Relaxed structures: amorphous SiO2/HfO2 with an oxide layer of 75% In and 25% Po

Each slab has the added oxide between SiO2 below and HfO2 above. Learned potentials melted, quenched and relaxed it. DFT then relaxed only its middle, for up to 12 steps.

A slab (Hf24In6O109Po2Si24), relaxed in r2SCAN:
165
Lattice="10.5 0 0 0 10.5 0 0 0 29" pbc="T T F"
O 1.267 0.123 5.155
O 6.557 0.323 5.349
O 2.345 2.781 5.327
O 0.49 7.967 5.26
O 9.202 10.196 5.396
O 3.813 0.568 5.467
O 9.549 5.747 5.648
Si 0.176 9.542 5.727
Si 2.338 1.19 5.785
O 1.743 5.409 5.812
O 5.148 8.707 5.756
O 7.135 4.186 5.973
O 4.388 4.452 6.04
Si 0.481 6.482 6.045
Si 5.132 10.328 6.012
O 7.004 6.656 6.069
Si 2.765 4.144 6.182
Si 8.097 5.47 6.349
Si 7.849 10.387 6.28
Si 6.256 7.944 6.687
Si 5.749 4.013 6.864
O 7.51 8.94 6.951
O 0.181 9.492 7.341
O 1.971 1.234 7.368
O 5.652 2.505 7.418
O 7.8 0.941 7.542
O 5.297 0.058 7.638
O 0.517 6.892 7.619
O 2.685 3.723 7.752
O 8.501 5.274 7.924
O 5.387 7.601 8.018
Si 6.307 1.23 8.189
O 5.978 4.854 8.254
Si 0.326 8.301 8.409
Si 2.272 2.344 8.498
Si 7.355 5.217 9.099
O 1.629 8.541 9.329
O 9.525 8.336 9.367
O 1.065 2.04 9.594
Si 5.823 7.699 9.58
O 3.405 2.079 9.692
O 6.359 1.293 9.786
O 7.029 6.643 9.784
O 6.297 9.188 9.936
O 7.897 4.282 10.321
O 8.453 0 10.622
O 4.61 7.341 10.588
Si 6.834 0.016 10.671
Si 2.205 1.516 10.687
Si 1.679 9.092 10.841
Si 9.25 9.102 10.775
O 2.538 10.447 10.884
O 0.207 9.42 11.418
O 10.026 3.338 11.689
Si 8.719 4.306 11.744
O 8.335 8.212 11.725
O 2.334 7.961 11.78
Si 3.89 7.541 12.009
O 9.278 5.787 12.106
O 6.269 0.131 12.165
O 1.827 2.046 12.153
Si 0.734 3.106 12.735
O 3.812 6.11 12.767
O 1.587 4.468 12.901
Si 8.588 7.077 12.866
O 4.47 8.773 12.899
O 7.807 3.728 12.979
O 7.144 6.6 13.374
Si 5.451 10.006 13.418
Si 2.825 5.165 13.699
O 9.603 7.757 13.93
O 0.104 2.513 14.139
In 6.289 4.912 14.093
O 4.731 0.697 14.196
O 3.862 3.983 14.154
O 6.487 9.211 14.409
In 8.359 2.555 14.771
O 2.07 6.13 14.756
Po 1.706 8.468 14.76
O 6.325 3.049 15.05
O 0.634 10.239 15.219
Hf 4.402 2.422 15.304
O 5.281 6.195 15.336
In 9.249 9.179 15.502
O 8.421 0.669 15.653
Po 5.837 7.99 15.935
Hf 0.968 1.888 15.987
O 8.979 4.227 16.003
In 0.338 5.501 16.033
O 2.851 1.199 16.063
O 1.604 3.788 16.133
O 0.506 7.654 16.149
O 3.221 8.405 16.108
O 7.844 7.686 16.199
O 4.401 3.228 17.108
O 10.141 1.944 17.465
In 8.347 0.686 17.838
O 9.384 9.276 17.784
O 7.247 2.516 17.934
Hf 8.247 4.324 17.94
O 1.564 5.82 17.856
O 9.478 6.075 17.858
O 6.863 9.443 17.948
O 6.907 5.883 17.979
Hf 2.621 7.682 17.989
O 1.508 9.441 17.985
In 2.892 0.446 18.145
Hf 2.951 4.197 18.139
O 2.013 2.376 18.256
O 4.034 6.175 18.312
Hf 8.163 7.677 18.317
O 4.045 8.858 18.757
O 4.672 0.892 18.952
O 9.682 4.023 19.326
Hf 5.82 2.468 19.422
Hf 0.39 2.3 19.462
Hf 5.584 5.754 19.503
Hf 0.283 5.891 19.506
Hf 0.183 9.454 19.501
Hf 5.686 9.629 19.514
O 9.613 0.687 19.631
O 4.44 3.998 19.599
O 9.549 7.673 19.814
O 6.978 4.222 19.923
O 1.66 4.272 19.946
O 1.63 7.577 19.867
O 6.661 7.663 19.885
O 1.639 0.578 20.015
O 6.897 0.753 20.025
O 0.484 2.423 21.609
O 5.73 2.429 21.615
O 0.475 5.927 21.613
O 5.727 5.923 21.6
O 0.477 9.417 21.615
O 5.73 9.418 21.608
O 3.008 2.421 21.808
O 8.256 2.425 21.803
O 3.001 5.923 21.802
O 8.254 5.925 21.812
O 3.005 9.421 21.803
O 8.255 9.426 21.816
Hf 1.892 0.671 22.094
Hf 7.143 0.675 22.099
Hf 1.891 4.172 22.092
Hf 7.14 4.176 22.093
Hf 1.887 7.672 22.097
Hf 7.142 7.674 22.093
Hf 4.476 2.422 23.198
Hf 9.727 2.425 23.192
Hf 4.478 5.922 23.185
Hf 9.725 5.924 23.2
Hf 4.476 9.419 23.19
Hf 9.728 9.424 23.202
O 0.521 0.674 23.565
O 3.33 0.67 23.621
O 5.769 0.672 23.566
O 8.581 0.681 23.627
O 0.52 4.176 23.565
O 3.329 4.174 23.619
O 5.77 4.179 23.565
O 8.578 4.173 23.622
O 0.519 7.675 23.575
O 3.329 7.672 23.617
O 5.769 7.669 23.561
O 8.578 7.675 23.627

A slab (Hf24In6O109Po2Si24), relaxed in r2SCAN:
165
Lattice="10.5 0 0 0 10.5 0 0 0 29" pbc="T T F"
O 7.506 3.908 5.102
O 5.923 6.235 5.292
O 10.264 2.8 5.379
Si 8.931 3.667 5.888
O 4.933 3.802 5.935
Si 6.281 4.722 5.863
O 3.517 6.931 5.92
O 5.306 8.948 5.934
O 1.143 0.468 6.009
O 2.437 2.69 6.016
O 4.754 1.205 6.227
O 9.44 5.187 6.198
Si 5.055 7.336 6.157
Si 0.943 2.064 6.295
O 1.452 8.335 6.415
Si 3.985 2.627 6.564
O 1.377 5.684 6.74
Si 2.263 7.018 6.924
Si 4.836 10.209 6.892
Si 1.723 9.815 6.994
O 8.547 2.899 7.271
O 3.308 9.922 7.319
O 6.855 5.044 7.352
Si 10.419 5.594 7.419
O 5.298 7.05 7.744
O 0.447 2.175 7.864
O 3.798 2.827 8.168
O 10.167 6.987 8.196
O 5.816 10.239 8.198
Si 6.586 6.3 8.337
Si 9.658 3 8.449
O 7.691 7.498 8.402
O 1.031 9.946 8.416
O 2.628 7.058 8.504
O 10.247 4.505 8.601
Si 9.086 7.657 9.24
O 9.345 9.244 9.485
O 9.102 2.195 9.688
Si 3.907 2.55 9.746
Si 5.774 0.027 9.805
O 6.311 5.708 9.81
Si 0.367 9.681 9.805
Si 2.063 7.071 10.018
O 4.738 1.221 10.078
O 2.431 2.167 10.228
O 1.146 8.365 10.328
O 7.186 0.554 10.356
O 6.938 3.225 10.543
O 4.469 3.867 10.516
O 1.391 5.667 10.475
O 9.244 7.023 10.719
O 5.277 9.191 10.655
O 0.517 0.42 10.843
Si 7.922 1.957 10.776
Si 5.969 4.477 10.823
O 3.35 7.28 10.976
Si 1.247 1.837 11.228
O 0.388 3.216 11.202
Si 4.158 8.534 11.64
Si 0.822 4.697 11.671
O 8.48 1.878 12.241
O 3.194 9.728 12.175
O 6.128 5.106 12.301
Si 9.866 6.944 12.288
O 10.008 5.305 12.384
O 1.683 1.65 12.777
O 2.021 4.553 12.789
O 0.859 7.457 12.765
O 4.69 7.645 12.91
In 6.697 7.296 13.197
O 8.704 7.572 13.19
Hf 2.809 6.304 13.636
Po 1.704 9.913 13.61
O 6.729 9.511 13.719
In 9.431 2.108 13.992
O 4.788 2.27 14.111
O 9.441 10.462 14.181
Hf 2.789 2.824 14.34
In 5.97 4.112 14.268
O 3.909 4.87 14.373
O 2.761 8.347 14.589
In 5.153 0.287 14.734
O 2.923 0.631 14.698
Si 8.019 9.87 14.691
O 7.892 3.258 14.815
O 6.635 6.05 14.793
O 0.665 2.83 14.947
O 1.694 6.287 15.307
O 7.373 0.656 15.557
Si 1.92 7.786 15.929
O 8.005 8.724 15.916
O 0.684 8.783 16.164
O 2.797 3.257 16.307
O 5.05 9.575 16.334
O 5.778 3.598 16.444
In 7.581 6.576 16.451
Hf 7.448 2.526 16.648
Po 0.719 3.974 16.86
O 9.319 3.037 17.22
O 2.856 7.808 17.251
O 9.286 5.991 17.365
O 5.709 6.017 17.514
O 9.27 0.531 17.608
O 6.224 1.053 17.606
Hf 4.263 4.448 17.582
Hf 7.473 9.872 17.628
O 2.426 5.256 17.783
O 2.282 10.467 17.853
Hf 4.048 9.432 18.033
Hf 0.323 9.65 18.028
O 8.945 8.633 18.469
O 6.153 8.709 18.521
O 0.856 2.767 18.567
O 4.242 2.906 18.841
O 7.526 2.953 18.89
Hf 9.365 1.853 19.134
O 0.812 8.043 19.077
In 2.481 1.606 19.187
Hf 2.361 6.712 19.185
Hf 9.489 6.808 19.189
Hf 5.749 6.914 19.305
Hf 5.934 1.844 19.374
O 3.942 8.028 19.483
O 4.284 0.368 19.643
O 4.206 5.513 19.635
O 0.422 0.449 19.693
O 7.653 0.479 19.705
O 0.596 5.622 19.735
O 7.617 6.087 19.705
O 2.376 1.593 21.373
O 5.877 1.597 21.373
O 9.377 1.592 21.374
O 2.375 6.841 21.357
O 5.873 6.845 21.356
O 9.379 6.841 21.36
O 2.376 4.311 21.557
O 5.878 4.316 21.559
O 9.38 4.311 21.555
O 2.375 9.566 21.564
O 5.878 9.57 21.567
O 9.375 9.566 21.564
Hf 0.628 5.428 21.838
Hf 4.126 5.427 21.838
Hf 7.63 5.428 21.836
Hf 0.626 0.18 21.855
Hf 4.126 0.18 21.855
Hf 7.627 0.181 21.857
Hf 2.375 8.087 22.946
Hf 5.876 8.088 22.946
Hf 9.376 8.089 22.947
Hf 2.377 2.843 22.955
Hf 5.878 2.845 22.954
Hf 9.379 2.846 22.954
O 0.63 1.546 23.331
O 4.128 1.546 23.33
O 7.628 1.548 23.332
O 0.629 6.792 23.315
O 4.125 6.791 23.314
O 7.625 6.793 23.31
O 0.627 3.99 23.373
O 4.126 3.989 23.371
O 7.63 3.99 23.369
O 0.624 9.233 23.377
O 4.124 9.232 23.375
O 7.627 9.234 23.379

A slab (Hf24In6O109Po2Si24), relaxed in r2SCAN:
165
Lattice="10.5 0 0 0 10.5 0 0 0 29" pbc="T T F"
O 0.204 5.249 5.094
O 2.096 7.242 5.227
O 9.776 2.42 5.349
O 10 7.893 5.45
O 7.37 8.236 5.432
O 7.091 1.838 5.495
O 4.869 7.239 5.563
O 8.949 10.359 5.558
Si 0.604 6.722 5.715
Si 10.411 3.842 5.931
Si 8.625 1.405 5.981
Si 8.78 8.806 6.031
O 4.255 3.054 6.099
Si 3.409 7.758 6.072
O 3.461 9.398 6.097
Si 6.324 7.329 6.285
Si 5.748 2.313 6.382
O 1.421 3.504 6.514
O 7.015 5.874 6.474
O 9.135 4.276 6.844
O 5.224 0.851 6.903
Si 2.862 2.906 7.021
Si 3.783 0.12 7.128
O 2.651 1.291 7.09
O 6.499 3.457 7.254
Si 7.624 4.631 7.298
O 0.657 6.54 7.332
O 8.755 1.414 7.624
O 3.221 7.095 7.55
O 6.136 8.044 7.749
O 8.639 8.682 7.679
Si 1.826 6.92 8.373
O 3.176 3.6 8.479
Si 7.291 8.768 8.639
O 3.758 9.966 8.589
O 7.843 4.937 8.862
O 7.026 10.352 8.886
Si 8.186 0.991 9.069
O 1.885 8.246 9.317
O 1.795 5.668 9.371
O 7.594 2.351 9.731
Si 2.697 4.415 9.799
Si 3.266 9.018 9.774
O 9.327 0.387 10.046
Si 8.266 3.834 9.984
O 9.871 3.69 10.082
O 7.209 8.068 10.095
O 4.531 8.099 10.187
O 4.064 4.999 10.433
O 1.849 3.576 10.896
Si 5.894 8.072 11.09
O 2.922 9.867 11.094
Si 0.294 3.436 11.425
O 7.727 4.264 11.419
Si 9.924 0.42 11.565
O 0.096 1.863 11.83
O 5.759 6.619 11.822
O 0.451 9.7 11.799
Si 4.64 5.454 11.856
O 6.006 9.231 12.195
Si 1.963 9.533 12.351
O 5.407 4.153 12.45
O 10.373 4.402 12.623
O 8.751 0.111 12.651
Po 6.488 0.734 12.823
Si 6.998 4.119 12.827
O 3.441 5.785 12.879
O 2.178 8.046 12.955
O 2.288 0.141 13.444
O 9.328 7.391 13.614
O 7.091 2.764 13.739
O 7.652 5.169 13.858
Si 2.564 6.757 13.859
O 4.83 0.996 13.972
Hf 9.715 5.597 14.18
In 8.874 9.233 14.29
O 1.292 5.894 14.37
O 7.112 0.023 14.594
Po 3.739 3.172 14.672
Si 2.116 0.331 15.045
O 5.297 4.72 15.067
O 2.109 1.943 15.297
O 3.332 7.037 15.252
O 0.711 10.043 15.39
O 9.161 3.718 15.559
Hf 7.132 3.962 15.688
In 5.357 6.714 15.677
Hf 5.298 0.024 15.849
O 5.73 8.656 15.819
O 3.355 10.22 15.887
O 4.939 2.363 16.151
O 2.963 4.305 16.229
O 9.972 6.239 16.196
O 8.876 8.853 16.305
O 7.188 5.867 16.428
In 1.493 5.779 16.575
Hf 0.275 9.547 17.309
Hf 9.57 2.754 17.358
O 9.458 0.734 17.489
O 7.59 3.192 17.519
Hf 8.598 6.925 17.536
O 0.606 4.053 17.714
O 1.49 7.663 17.748
O 6.163 0.392 17.804
In 3.898 3.273 17.798
O 1.571 0.33 18.09
In 7.896 9.793 18.053
O 6.815 7.874 18.275
O 5.53 4.31 18.589
O 9.54 8.551 18.626
O 8.762 5.599 18.942
O 2.731 4.366 19.148
O 3.992 1.749 19.208
O 9.359 3.129 19.37
Hf 7.437 4.129 19.379
O 3.876 6.95 19.561
Hf 0.679 4.101 19.743
Hf 2.011 7.633 19.654
Hf 2.403 0.621 19.787
Hf 5.621 0.741 19.796
O 4.191 9.698 19.789
Hf 5.638 7.932 19.86
In 4.387 4.957 20.219
O 6.771 9.603 20.336
O 1.47 2.359 20.381
O 6.66 2.439 20.366
O 1.194 6.008 20.376
O 6.388 5.981 20.402
O 1.535 9.397 20.401
O 0.045 0.74 22.03
O 5.294 0.739 22.031
O 0.045 4.239 22.028
O 5.294 4.239 22.033
O 0.044 7.745 22.029
O 5.295 7.738 22.029
O 2.573 0.743 22.224
O 7.823 0.737 22.23
O 2.573 4.242 22.226
O 7.821 4.236 22.226
O 2.572 7.744 22.222
O 7.822 7.74 22.228
Hf 1.459 2.493 22.513
Hf 6.707 2.486 22.516
Hf 1.458 5.994 22.51
Hf 6.708 5.988 22.515
Hf 1.456 9.494 22.511
Hf 6.708 9.489 22.516
Hf 4.042 0.74 23.616
Hf 9.296 0.738 23.618
Hf 4.044 4.241 23.618
Hf 9.295 4.238 23.613
Hf 4.042 7.742 23.613
Hf 9.295 7.741 23.616
O 0.09 2.492 23.986
O 2.897 2.493 24.042
O 5.339 2.489 23.99
O 8.148 2.489 24.043
O 0.091 5.993 23.983
O 2.898 5.994 24.037
O 5.341 5.993 23.989
O 8.15 5.988 24.038
O 0.086 9.494 23.985
O 2.892 9.493 24.041
O 5.333 9.489 23.983
O 8.143 9.489 24.049

A slab (Hf24In6O109Po2Si24), relaxed in r2SCAN:
165
Lattice="10.5 0 0 0 10.5 0 0 0 29" pbc="T T F"
O 7.592 0.254 5.25
O 5.003 0.852 5.24
O 8.409 8.034 5.255
O 2.281 0.068 5.526
O 10.147 10.115 5.476
O 7.334 5.437 5.627
O 4.732 4.597 5.69
O 6.743 2.852 5.795
Si 8.635 9.6 5.777
Si 6.46 1.243 5.91
Si 3.574 0.929 6.038
O 3.147 2.494 5.993
O 2.041 4.934 5.963
O 9.927 5.965 6.06
Si 8.407 6.592 6.085
Si 6.264 4.363 6.245
Si 3.355 4.049 6.378
Si 0.918 10.482 6.424
Si 0.693 5.272 6.831
O 0.814 1.424 7.147
O 8.428 9.501 7.386
O 3.861 0.274 7.514
O 6.341 0.931 7.502
O 0.218 3.897 7.496
O 7.872 6.981 7.577
O 0.94 9.397 7.628
O 5.873 8.886 7.693
O 6.105 4.55 7.877
O 3.555 4.084 8.004
O 1.153 6.205 8.059
Si 7.405 8.448 8.082
Si 0.314 2.493 8.237
Si 5.293 10.36 8.155
O 9.287 2.164 8.63
O 2.917 8.011 8.848
Si 4.897 4.13 8.917
Si 1.751 9.194 9.054
Si 1.766 6.925 9.348
O 1.19 2.653 9.597
O 5.324 0.142 9.745
O 7.669 8.421 9.67
O 4.895 2.831 9.852
O 4.663 5.439 9.853
O 0.764 8.141 9.88
O 2.333 10.399 9.962
Si 8.743 1.725 10.119
O 7.162 1.749 10.184
O 7.213 5.365 10.446
O 2.017 5.911 10.567
O 9.203 0.246 10.66
Si 5.533 1.56 10.657
Si 5.713 5.852 10.959
O 9.919 5.514 11.08
O 9.62 2.644 11.183
Si 0.763 2.666 11.178
O 5.725 7.468 11.217
Si 7.224 8.124 11.152
Si 2.73 0.362 11.509
O 4.274 1.056 11.643
Si 8.403 5.528 11.563
Si 0.941 5.522 11.733
O 1.555 1.454 11.871
O 1.214 3.949 12.061
O 8.104 7.063 12.058
O 7.367 9.463 12.053
Si 8.932 10.13 12.139
O 6.108 2.417 12.212
O 5.457 5.094 12.382
O 10.034 9.011 12.374
O 2.493 9.666 12.582
O 7.967 4.457 12.732
Si 6.404 3.892 12.942
O 1.053 6.533 12.974
O 8.765 0.5 13.48
Hf 1.096 8.469 13.47
In 5.905 1.215 13.935
O 5.141 9.757 13.993
Po 6.273 8.131 14.177
O 6.189 3.51 14.478
O 3.368 4.893 14.867
O 2.641 8.203 14.893
O 0.012 8.973 15.114
Hf 8.945 10.294 15.446
O 1.962 1.343 15.469
O 4.54 1.373 15.455
Po 8.55 3.261 15.474
In 3.254 10.155 15.482
O 7.221 1.002 15.609
In 3.287 3.031 15.626
O 7.513 8.794 15.577
O 5.159 7.486 15.698
O 9.8 1.634 15.764
O 10.027 4.588 15.84
Hf 3.272 6.532 15.802
O 1.79 6.449 17.134
Hf 0.877 1.427 17.19
O 1.903 3.306 17.19
O 7.541 3.565 17.22
O 1.911 9.944 17.221
In 5.71 1.295 17.409
O 4.586 9.85 17.359
O 9.649 10.107 17.376
O 4.679 3.178 17.451
In 0.521 8.329 17.453
O 4.316 6.332 17.616
O 9.781 6.635 17.65
O 6.899 6.451 17.73
Hf 0.4 4.821 17.765
Hf 5.627 8.095 17.806
O 10.076 2.936 17.933
Hf 5.858 4.752 18.117
O 7.337 1.237 18.712
O 7.203 8.717 18.751
O 1.932 1.24 18.959
Hf 3.114 10.069 19.035
In 3.12 3.034 19.108
Hf 8.488 2.952 19.136
Hf 8.442 6.596 19.118
Hf 2.953 6.505 19.19
O 1.963 8.264 19.153
Hf 8.597 10.127 19.173
O 1.847 4.865 19.265
O 4.472 1.155 19.462
O 7.186 4.601 19.516
O 9.662 4.883 19.5
O 4.524 8.196 19.506
O 4.477 4.835 19.625
O 9.609 8.314 19.63
O 9.661 1.267 19.717
O 3.293 3.028 21.243
O 3.29 6.532 21.247
O 3.288 10.024 21.243
O 8.541 3.032 21.254
O 8.537 6.534 21.26
O 8.536 10.027 21.256
O 0.568 3.03 21.448
O 5.821 3.028 21.444
O 0.566 6.529 21.448
O 5.82 6.528 21.441
O 5.817 10.025 21.449
O 0.564 10.025 21.452
Hf 4.708 1.276 21.726
Hf 9.956 1.277 21.738
Hf 4.706 4.777 21.726
Hf 9.954 4.778 21.741
Hf 4.703 8.276 21.729
Hf 9.95 8.278 21.742
Hf 2.046 3.026 22.831
Hf 7.291 3.026 22.838
Hf 2.041 6.526 22.834
Hf 7.285 6.527 22.841
Hf 2.044 10.024 22.833
Hf 7.289 10.025 22.841
O 3.339 1.274 23.197
O 8.586 1.279 23.209
O 3.339 4.773 23.2
O 8.586 4.774 23.215
O 3.339 8.279 23.207
O 8.586 8.281 23.221
O 0.899 1.278 23.26
O 6.144 1.278 23.26
O 0.898 4.78 23.262
O 6.143 4.78 23.257
O 0.897 8.274 23.265
O 6.142 8.274 23.26

A slab (Hf24In6O109Po2Si24), relaxed in r2SCAN:
165
Lattice="10.5 0 0 0 10.5 0 0 0 29" pbc="T T F"
O 1.678 7.81 5.131
O 2.26 10.498 5.363
O 1.025 2.388 5.573
O 1.518 5.007 5.628
O 9.948 6.637 5.596
O 4.038 8.484 5.783
O 7.526 5.428 5.902
Si 1.042 6.544 5.912
Si 2.509 8.99 5.889
Si 2.102 1.363 6.239
O 3.497 2.172 6.229
O 5.747 3.474 6.303
Si 0.705 3.779 6.348
O 9.637 4.157 6.322
O 5.216 6.1 6.263
O 5.687 0.768 6.389
Si 9.001 5.64 6.45
Si 6.244 4.941 6.749
Si 4.978 2.168 6.843
Si 4.938 7.596 6.791
O 6.199 8.6 7.063
O 2.074 9.091 7.441
O 1.365 6.654 7.511
Si 6.011 10.142 7.53
O 1.629 1.094 7.787
O 8.922 6.267 7.942
O 0.963 3.523 7.95
O 7.383 0.137 8.198
O 9.574 1.588 8.247
O 4.189 7.248 8.159
O 6.573 4.87 8.356
Si 1.471 7.997 8.437
O 4.911 2.234 8.486
Si 0.591 2.062 8.59
O 4.709 10.22 8.556
O 10.448 8.305 8.864
Si 8.236 1.189 9.066
Si 9.331 7.162 9.239
O 7.556 2.627 9.324
Si 4.5 1.016 9.529
Si 3.601 6.644 9.54
Si 6.954 4.091 9.711
O 7.95 7.842 9.715
O 2.363 7.785 9.777
O 2.804 5.284 9.854
O 3.047 0.767 10.215
O 0.86 2.182 10.173
O 8.688 0.527 10.478
O 5.64 3.763 10.616
O 10.022 6.438 10.558
O 7.922 4.952 10.678
O 4.689 7.008 10.679
O 5.534 1.14 10.803
Si 1.689 1.093 11.063
In 1.276 5.64 11.242
O 0.677 10.303 11.204
Si 5.867 2.524 11.639
In 7.819 7.439 11.645
Si 9.579 10.386 11.666
Po 3.723 8.251 12.044
O 8.94 9.05 12.265
O 7.29 2.602 12.4
O 2.087 1.664 12.485
In 8.577 4.213 12.516
O 2.431 6.867 12.585
O 0.197 4.33 12.657
O 4.705 2.679 12.764
O 5.778 7.781 12.816
O 9.629 0.932 12.972
O 7.634 6.12 13.294
O 5.125 5.229 13.52
In 1.381 2.932 13.819
Si 6.1 6.488 13.813
Si 4.796 3.709 13.988
O 3.702 9.244 13.993
O 3.349 3.542 14.701
Hf 9.617 0.504 14.848
O 5.981 3.272 14.972
O 8.496 3.94 14.986
Po 5.328 9.728 14.992
O 9.863 9.094 15.13
O 5.876 7.108 15.292
O 0.705 1.478 15.353
O 1.274 4.098 15.568
O 8.011 1.45 15.705
Si 7.354 2.986 15.692
O 4.722 1 15.75
O 0.512 6.667 15.983
In 9.958 4.811 16.136
Si 2.804 4.217 16.24
O 3.923 5.402 16.22
Si 9.933 7.877 16.157
O 8.476 7.214 16.415
O 4.628 8.99 16.678
Hf 4.825 6.944 17.069
O 3.061 2.823 17.211
O 7.012 3.091 17.296
In 1.088 1.665 17.487
O 9.801 3.02 17.537
O 10.495 8.379 17.62
O 9.842 0.378 17.735
Hf 4.464 1.151 17.703
O 2.147 4.955 17.718
O 6.304 5.514 17.774
O 2.679 0.239 17.857
O 6.465 0.434 17.938
Hf 8.223 1.561 18.099
O 9.784 5.623 18.112
O 3.082 7.606 18.196
Hf 1.216 6.724 18.256
Hf 7.872 6.707 18.279
O 6.08 7.84 18.49
O 4.737 2.713 19.087
Hf 2.916 3.932 19.325
Hf 6.297 4.106 19.257
Hf 10.009 9.482 19.321
O 1.18 2.829 19.356
Hf 9.95 4.008 19.396
O 8.327 8.293 19.392
Hf 2.708 9.344 19.356
Hf 6.542 9.512 19.385
O 8.147 2.904 19.583
O 1.08 8.098 19.748
O 4.59 10.283 19.671
O 8.229 0.236 19.808
O 4.565 5.187 19.819
O 1.137 0.108 19.869
O 1.162 5.37 19.885
O 7.99 5.398 19.852
O 2.874 4.182 21.487
O 6.377 4.182 21.488
O 9.877 4.184 21.49
O 2.876 9.432 21.475
O 6.373 9.434 21.476
O 9.877 9.437 21.474
O 2.875 1.458 21.67
O 6.375 1.459 21.674
O 9.876 1.463 21.672
O 2.876 6.706 21.681
O 6.377 6.707 21.68
O 9.876 6.709 21.67
Hf 1.125 0.344 21.957
Hf 4.624 0.342 21.956
Hf 8.126 0.345 21.957
Hf 1.125 5.592 21.971
Hf 4.626 5.592 21.972
Hf 8.127 5.591 21.972
Hf 2.876 2.924 23.066
Hf 6.376 2.924 23.068
Hf 9.876 2.925 23.07
Hf 2.876 8.181 23.063
Hf 6.377 8.181 23.062
Hf 9.877 8.179 23.057
O 1.127 4.218 23.442
O 4.624 4.218 23.441
O 8.125 4.217 23.444
O 1.125 9.47 23.428
O 4.624 9.471 23.429
O 8.122 9.47 23.425
O 1.125 1.775 23.488
O 4.624 1.776 23.486
O 8.126 1.775 23.49
O 1.121 7.03 23.492
O 4.626 7.031 23.495
O 8.13 7.031 23.492

A slab (Hf24In6O109Po2Si24), relaxed in r2SCAN:
165
Lattice="10.5 0 0 0 10.5 0 0 0 29" pbc="T T F"
O 0.426 2.668 5.105
O 3.056 2.138 5.228
O 5.72 2.302 5.17
O 8.345 2.953 5.258
O 6.562 4.777 5.736
Si 6.883 3.196 5.865
Si 4.426 1.811 6.018
Si 9.728 3.36 5.966
Si 1.737 2.535 6.061
O 10.031 4.957 6.091
O 4.343 6.039 6.06
O 3.531 8.483 6.139
O 1.696 6.511 6.239
O 4.562 0.267 6.395
Si 3.181 6.99 6.64
O 1.871 3.975 6.83
Si 5.746 5.693 6.785
Si 0.891 5.282 6.931
O 1.403 1.349 7.137
O 6.633 6.939 7.273
Si 4.098 9.515 7.261
O 4.299 2.592 7.441
O 6.863 2.815 7.46
O 9.836 2.84 7.52
O 9.449 0.381 7.995
Si 0.095 1.511 8.093
O 5.412 4.876 8.146
O 5.341 8.984 8.15
Si 5.512 3.273 8.26
O 3.284 7.019 8.275
O 7.892 8.933 8.322
O 2.936 9.624 8.413
O 0.522 5.616 8.469
Si 6.588 8.017 8.477
Si 8.56 10.148 9.098
Si 2.83 8.226 9.268
O 1.257 8.205 9.57
O 0.488 1.64 9.654
O 5.313 2.818 9.796
O 7.374 0.418 9.876
Si 0.044 5.634 9.999
O 6.524 7.445 9.963
O 9.677 7.037 10.288
O 9.815 9.806 10.269
O 9.498 4.536 10.516
O 3.671 7.99 10.608
Si 0.091 8.324 10.641
O 1.445 5.561 10.814
Si 0.644 0.691 10.943
O 2.136 0.081 10.966
O 4.791 0.142 10.966
O 7.031 4.188 11.037
Si 6.387 0.378 11.203
Si 5.85 3.153 11.3
Si 8.455 4.399 11.772
Si 3.464 0.127 11.939
O 6.521 1.81 11.916
Po 7.276 7.714 11.965
Si 3.867 7.768 12.2
O 0.432 8.5 12.154
O 7.006 9.795 12.211
O 0.118 1.156 12.315
O 4.73 3.645 12.345
Si 1.774 5.448 12.411
O 5.392 7.306 12.585
O 8.117 5.741 12.665
O 2.911 6.576 12.739
O 3.372 1.464 12.841
O 8.972 3.281 12.786
O 2.24 3.928 12.779
O 3.54 9.253 12.821
O 0.365 5.711 13.146
Si 3.524 3.04 13.273
Po 9.108 0.636 13.913
In 10.339 7.627 13.939
O 8.268 7.965 14.05
In 10.017 3.969 14.402
O 10.478 9.825 14.649
In 7.393 5.736 14.735
O 6.705 3.872 14.764
O 3.642 3.157 14.895
O 9.661 2.03 15.27
O 1.177 4.586 15.418
O 6.226 7.329 15.432
O 1.347 7.548 15.39
O 7.895 0.028 15.487
O 9.317 5.573 15.564
O 2.493 0.085 16.231
In 5.63 3.082 16.276
Hf 7.788 8.624 16.253
O 5.011 1.073 16.418
Hf 0.945 9.307 16.442
Hf 2.313 3.492 16.585
O 9.589 7.982 16.623
Hf 0.547 6.165 16.708
Si 3.928 0.065 16.974
Hf 5.114 7.03 17.049
In 8.622 1.234 17.218
O 5.116 5.056 17.239
O 4.256 8.945 17.217
O 2.502 5.337 17.339
O 10.476 0.097 17.631
O 7.233 2.765 17.641
O 0.723 3.053 17.605
O 6.744 7.623 17.878
O 7.695 9.913 17.873
O 1.347 7.991 18.044
O 3.642 3.071 18.211
O 3.593 0.311 18.599
O 0.074 5.59 18.577
Hf 3.738 5.034 19.023
O 4.093 6.989 18.959
O 9.319 1.965 19.241
Hf 0.177 3.679 19.437
Hf 3.61 8.87 19.426
Hf 7.402 8.737 19.521
Hf 0.19 0.494 19.569
Hf 7.08 3.185 19.614
In 0.034 7.445 19.642
O 8.574 7.238 19.755
O 5.657 1.794 19.94
O 1.589 1.891 19.909
Hf 3.705 1.916 19.853
O 5.472 4.463 20.009
O 8.803 4.273 20.117
O 2.056 4.564 20.083
O 5.416 9.354 20.071
O 1.812 9.61 20.122
O 9.09 9.827 20.137
O 0.173 3.132 21.721
O 3.675 3.132 21.718
O 7.183 3.13 21.721
O 0.172 8.383 21.71
O 3.674 8.384 21.711
O 7.178 8.379 21.713
O 0.172 0.41 21.905
O 3.677 0.41 21.907
O 7.176 0.407 21.902
O 0.171 5.657 21.913
O 3.672 5.656 21.914
O 7.175 5.656 21.914
Hf 1.92 4.542 22.204
Hf 5.423 4.544 22.205
Hf 8.923 4.539 22.208
Hf 1.922 9.796 22.191
Hf 5.425 9.793 22.195
Hf 8.924 9.789 22.191
Hf 0.172 1.875 23.301
Hf 3.675 1.878 23.3
Hf 7.176 1.872 23.3
Hf 0.171 7.131 23.297
Hf 3.671 7.132 23.297
Hf 7.174 7.129 23.3
O 1.923 0.728 23.72
O 5.428 0.728 23.723
O 8.922 0.723 23.721
O 1.925 3.169 23.675
O 5.423 3.17 23.675
O 8.924 3.166 23.683
O 1.92 5.982 23.728
O 5.423 5.984 23.727
O 8.921 5.98 23.73
O 1.92 8.423 23.663
O 5.419 8.424 23.669
O 8.923 8.421 23.669
